Relaxed crystal structures

Ti3O5 (C2/m), relaxed in PBEsol:
{"group": "C2/m", "cell": {"a": 9.63, "b": 3.841, "c": 9.194, "beta": 91.06}, "sites": [["Ti", "4i", 0.0563, 0, 0.3591], ["Ti", "4i", 0.1334, 0, 0.0442], ["Ti", "4i", 0.2219, 0, 0.7379], ["O", "4i", 0.0422, 0, 0.8474], ["O", "4i", 0.1296, 0, 0.5568], ["O", "4i", 0.2442, 0, 0.2436], ["O", "4i", 0.3296, 0, 0.9455], ["O", "4i", 0.4139, 0, 0.66]]}

Ti3Si2 (P4/mbm), relaxed in r2SCAN+rVV10:
{"group": "P4/mbm", "cell": {"a": 6.66, "c": 3.392}, "sites": [["Ti", "2a", 0, 0, 0], ["Ti", "4h", 0.1723, 0.6723, 0.5], ["Si", "4g", 0.3733, 0.8733, 0]]}
